Relaxed structures: P6/mmm TiB2(0001) on I41/a CaMoO4(101)

8 cells of TiB2(0001) on 2 of CaMoO4(101), with [1-100] along [010]; the film is strained by +2.8% and −0.6% in the plane and −0.1% along its normal. The learned potential PET-MAD placed the film on the substrate, for up to three pairs of terminations. DFT then relaxed up to 6 Å on each side of the interface, with the rest of the substrate held and the rest of the film rigid, and the same atoms of each slab alone.

The interface (64 B, 16 Ca, 16 Mo, 64 O and 32 Ti atoms), relaxed in r2SCAN+rVV10:
192
Lattice="5.2092 0 0 0 12.4472 0 0 0 44.8" pbc="T T F"
O 1.528 5.68 7.199
O 4.133 11.903 7.199
Ca 2.656 1.229 7.625
O 3.224 3.433 7.604
Ca 0.052 7.452 7.625
O 0.619 9.657 7.604
O 0.702 2.511 8.116
O 3.307 8.735 8.116
Mo 2.566 4.871 8.368
Mo 5.171 11.095 8.368
O 3.959 5.946 8.707
O 1.354 12.17 8.707
O 3.961 1.038 9.452
O 1.357 7.262 9.452
Mo 0.012 2.276 9.708
Mo 2.616 8.499 9.708
O 1.731 4.484 9.91
O 4.336 10.707 9.91
O 4.386 3.67 10.432
O 1.781 9.893 10.432
O 1.32 1.719 10.779
O 3.925 7.942 10.779
Ca 5.201 5.879 10.867
Ca 2.596 12.103 10.867
Ca 2.6 3.356 12.022
Ca 5.205 9.579 12.022
O 3.952 1.324 12.111
O 1.348 7.548 12.111
O 3.404 5.59 12.486
O 0.799 11.813 12.486
O 0.799 4.781 12.859
O 3.404 11.005 12.859
Mo 0 0.773 13.227
Mo 2.605 6.997 13.227
O 1.262 1.987 13.548
O 3.866 8.211 13.548
O 3.947 3.217 14.089
O 1.343 9.44 14.089
Mo 0 4.43 14.41
Mo 2.605 10.654 14.41
O 4.41 0.422 14.778
O 1.805 6.646 14.778
O 4.41 5.838 15.151
O 1.805 12.061 15.151
O 1.262 3.886 15.541
O 3.866 10.109 15.541
Ca 2.605 1.863 15.593
Ca 0 8.087 15.593
O 3.947 3.498 16.827
Ca 2.605 5.52 16.776
O 1.343 9.722 16.827
Ca 0 11.744 16.776
O 0.799 1.546 17.217
O 3.404 7.77 17.217
O 3.404 0.738 17.59
O 0.799 6.961 17.59
Mo 0 2.954 17.958
Mo 2.605 9.177 17.958
O 1.262 4.167 18.279
O 3.866 10.391 18.279
O 3.947 5.397 18.82
O 1.343 11.62 18.82
Mo 2.605 0.387 19.141
Mo 0 6.61 19.141
O 4.41 2.603 19.509
O 1.805 8.826 19.509
O 1.805 1.794 19.882
O 4.41 8.018 19.882
O 1.291 6.103 20.242
Ca 2.63 4.05 20.25
Ca 5.1 10.229 20.343
O 3.808 12.246 20.277
Ca 0.088 1.237 21.264
Ca 2.427 7.847 21.569
O 4.146 4.96 21.684
O 0.828 11.678 21.912
O 3.475 9.991 22.084
Mo 0.413 4.301 22.528
O 4.694 2.636 22.855
O 2.052 3.254 23.015
O 1.027 9.179 22.955
Mo 2.156 10.866 23.01
O 2.898 0.239 23.063
O 1.021 6.089 23.087
O 3.81 7.328 23.252
Ca 3.064 5.264 23.766
Ca 4.78 11.066 23.753
Mo 3.212 1.905 23.889
Mo 0.145 7.695 24.068
O 1.728 10.964 25.021
O 4.361 9.363 25.217
O 4.297 0.27 25.293
O 1.724 1.691 25.326
O 4.086 3.224 25.337
O 1.756 7.832 25.313
O 1.721 4.743 25.486
Ti 0.816 0.196 26.465
Ti 0.799 3.228 26.504
Ti 0.891 6.298 26.494
Ti 3.431 7.956 26.452
Ti 0.839 9.44 26.476
Ti 3.406 11.029 26.477
Ti 3.408 1.657 26.572
Ti 3.37 4.646 26.632
B 5.174 7.888 28.037
B 2.571 9.439 28.038
B 5.165 11.001 28.025
B 2.553 0.097 28.066
B 4.301 0.095 28.116
B 1.685 1.652 28.146
B 5.165 1.655 28.086
B 2.538 3.205 28.128
B 5.165 4.765 28.076
B 2.557 6.327 28.065
B 4.305 6.332 28.055
B 1.702 7.885 28.111
B 4.311 9.448 28.086
B 1.696 11 28.056
B 4.304 3.202 28.163
B 1.685 4.763 28.184
Ti 0.826 0.089 29.69
Ti 3.428 1.641 29.715
Ti 0.821 3.209 29.726
Ti 3.433 4.777 29.703
Ti 0.818 6.337 29.701
Ti 3.435 7.884 29.678
Ti 0.829 9.439 29.679
Ti 3.428 10.986 29.677
B 2.559 0.1 31.296
B 4.299 0.099 31.295
B 1.694 1.655 31.295
B 5.163 1.656 31.296
B 2.559 3.212 31.296
B 4.299 3.211 31.295
B 1.694 4.767 31.295
B 5.163 4.768 31.296
B 2.559 6.324 31.296
B 4.299 6.323 31.295
B 1.694 7.879 31.295
B 5.163 7.88 31.296
B 2.559 9.435 31.296
B 4.299 9.435 31.295
B 1.694 10.991 31.295
B 5.163 10.991 31.296
Ti 0.824 0.1 32.904
Ti 3.429 1.655 32.904
Ti 0.824 3.211 32.904
Ti 3.429 4.767 32.904
Ti 0.824 6.323 32.904
Ti 3.429 7.879 32.904
Ti 0.824 9.435 32.904
Ti 3.429 10.991 32.904
B 2.559 0.099 34.503
B 4.298 0.099 34.503
B 1.693 1.655 34.503
B 5.163 1.655 34.503
B 2.559 3.211 34.503
B 4.298 3.211 34.503
B 1.693 4.767 34.503
B 5.163 4.767 34.503
B 2.559 6.323 34.503
B 4.298 6.323 34.503
B 1.693 7.879 34.503
B 5.163 7.879 34.503
B 2.559 9.434 34.503
B 4.298 9.434 34.503
B 1.693 10.99 34.503
B 5.163 10.99 34.503
Ti 0.823 0.097 36.136
Ti 3.427 1.653 36.136
Ti 0.823 3.209 36.136
Ti 3.427 4.765 36.136
Ti 0.823 6.321 36.136
Ti 3.427 7.877 36.136
Ti 0.823 9.432 36.136
Ti 3.427 10.988 36.136
B 2.56 0.099 37.613
B 4.293 0.097 37.612
B 1.688 1.653 37.612
B 5.164 1.655 37.613
B 2.56 3.21 37.613
B 4.293 3.209 37.612
B 1.688 4.764 37.612
B 5.164 4.766 37.613
B 2.56 6.322 37.613
B 4.293 6.32 37.612
B 1.688 7.876 37.612
B 5.164 7.878 37.613
B 2.56 9.434 37.613
B 4.293 9.432 37.612
B 1.688 10.988 37.612
B 5.164 10.99 37.613

The strained slab of P6/mmm TiB2(0001) alone (64 B and 32 Ti atoms), relaxed in r2SCAN+rVV10:
96
Lattice="5.2092 0 0 0 12.4472 0 0 0 25.6" pbc="T T F"
Ti 0.807 0.082 7.296
Ti 3.412 1.637 7.296
Ti 0.807 3.193 7.296
Ti 3.412 4.749 7.296
Ti 0.807 6.305 7.296
Ti 3.412 7.861 7.296
Ti 0.807 9.417 7.296
Ti 3.412 10.973 7.296
B 2.541 0.082 8.813
B 4.282 0.082 8.813
B 1.677 1.637 8.813
B 5.146 1.637 8.813
B 2.541 3.193 8.813
B 4.282 3.193 8.813
B 1.677 4.749 8.813
B 5.146 4.749 8.813
B 2.541 6.305 8.813
B 4.282 6.305 8.813
B 1.677 7.861 8.813
B 5.146 7.861 8.813
B 2.541 9.417 8.813
B 4.282 9.417 8.813
B 1.677 10.973 8.813
B 5.146 10.973 8.813
Ti 0.807 0.082 10.424
Ti 3.412 1.637 10.424
Ti 0.807 3.193 10.424
Ti 3.412 4.749 10.424
Ti 0.807 6.305 10.424
Ti 3.412 7.861 10.424
Ti 0.807 9.417 10.424
Ti 3.412 10.973 10.424
B 2.542 0.082 12.027
B 4.282 0.081 12.026
B 1.677 1.637 12.026
B 5.146 1.638 12.027
B 2.542 3.194 12.027
B 4.282 3.193 12.026
B 1.677 4.749 12.026
B 5.146 4.75 12.027
B 2.542 6.306 12.027
B 4.282 6.305 12.026
B 1.677 7.861 12.026
B 5.146 7.861 12.027
B 2.542 9.417 12.027
B 4.282 9.417 12.026
B 1.677 10.972 12.026
B 5.146 10.973 12.027
Ti 0.807 0.081 13.635
Ti 3.412 1.637 13.635
Ti 0.807 3.193 13.635
Ti 3.412 4.749 13.635
Ti 0.807 6.305 13.635
Ti 3.412 7.861 13.635
Ti 0.807 9.417 13.635
Ti 3.412 10.973 13.635
B 2.542 0.081 15.234
B 4.281 0.081 15.233
B 1.676 1.637 15.233
B 5.146 1.637 15.234
B 2.542 3.193 15.234
B 4.281 3.193 15.233
B 1.676 4.748 15.233
B 5.146 4.749 15.234
B 2.542 6.305 15.234
B 4.281 6.304 15.233
B 1.676 7.86 15.233
B 5.146 7.86 15.234
B 2.542 9.416 15.234
B 4.281 9.416 15.233
B 1.676 10.972 15.233
B 5.146 10.972 15.234
Ti 0.806 0.079 16.866
Ti 3.41 1.635 16.866
Ti 0.806 3.191 16.866
Ti 3.41 4.747 16.866
Ti 0.806 6.303 16.866
Ti 3.41 7.858 16.866
Ti 0.806 9.414 16.866
Ti 3.41 10.97 16.866
B 2.543 0.08 18.344
B 4.276 0.079 18.343
B 1.671 1.634 18.343
B 5.147 1.636 18.344
B 2.543 3.192 18.344
B 4.276 3.19 18.343
B 1.671 4.746 18.343
B 5.147 4.748 18.344
B 2.543 6.304 18.344
B 4.276 6.302 18.343
B 1.671 7.858 18.343
B 5.147 7.86 18.344
B 2.543 9.416 18.344
B 4.276 9.414 18.343
B 1.671 10.97 18.343
B 5.147 10.972 18.344
